Relaxed structures: Ag3VS3Te

In Ag3VS3Te, every V atom was replaced by As or Nb. Each began in the structure of Ag3VS3Te, and the atoms and the lattice relaxed within its symmetry.

Ag3VS3Te (R3m), relaxed in HSE06 (VASP):
{"group": "R3m", "cell": {"a": 8.979, "c": 9.909}, "sites": [["Ag", "9b", 0.169, 0.3381, 0.0033], ["S", "9b", 0.2011, 0.4022, 0.7566], ["Te", "3a", 0, 0, 0.4309], ["V", "3a", 0, 0, 0.1639]]}

Ag3AsS3Te (R3m), relaxed in r2SCAN (VASP):
{"group": "R3m", "cell": {"a": 9.556, "c": 10.334}, "sites": [["Ag", "9b", 0.1677, 0.3355, 0.0051], ["As", "3a", 0, 0, 0.1658], ["S", "9b", 0.2092, 0.4184, 0.7596], ["Te", "3a", 0, 0, 0.4148]]}

Ag3NbS3Te (R3m), relaxed in HSE06 (VASP):
{"group": "R3m", "cell": {"a": 8.983, "c": 10.161}, "sites": [["Ag", "9b", 0.1678, 0.3355, 0.0021], ["Nb", "3a", 0, 0, 0.1664], ["S", "9b", 0.1941, 0.3883, 0.7561], ["Te", "3a", 0, 0, 0.4335]]}

Ag3NbS3Te (R3m), relaxed in r2SCAN (VASP):
{"group": "R3m", "cell": {"a": 8.896, "c": 9.998}, "sites": [["Ag", "9b", 0.1682, 0.3364, 0.0024], ["Nb", "3a", 0, 0, 0.1662], ["S", "9b", 0.1915, 0.3831, 0.7536], ["Te", "3a", 0, 0, 0.4403]]}

Ag3NbS3Te (R3m), held on the lattice of Ag3VS3Te, relaxed in HSE06 (VASP):
{"group": "R3m", "cell": {"a": 8.98, "c": 9.907}, "sites": [["Ag", "9b", 0.1688, 0.3377, 0.0037], ["Nb", "3a", 0, 0, 0.1653], ["S", "9b", 0.1941, 0.3882, 0.7528], ["Te", "3a", 0, 0, 0.4397]]}

Ag3NbS3Te (R3m), held on the lattice of Ag3VS3Te, relaxed in PBEsol (GPAW):
{"group": "R3m", "cell": {"a": 8.646, "c": 9.633}, "sites": [["Ag", "9b", 0.1682, 0.3365, 0.0035], ["Nb", "3a", 0, 0, 0.1655], ["S", "9b", 0.1873, 0.3745, 0.7498], ["Te", "3a", 0, 0, 0.4492]]}

Ag3NbS3Te (R3m), held on the lattice of Ag3VS3Te, relaxed in r2SCAN (VASP):
{"group": "R3m", "cell": {"a": 8.87, "c": 9.716}, "sites": [["Ag", "9b", 0.1694, 0.3388, 0.0042], ["Nb", "3a", 0, 0, 0.1649], ["S", "9b", 0.1911, 0.3823, 0.7498], ["Te", "3a", 0, 0, 0.4476]]}
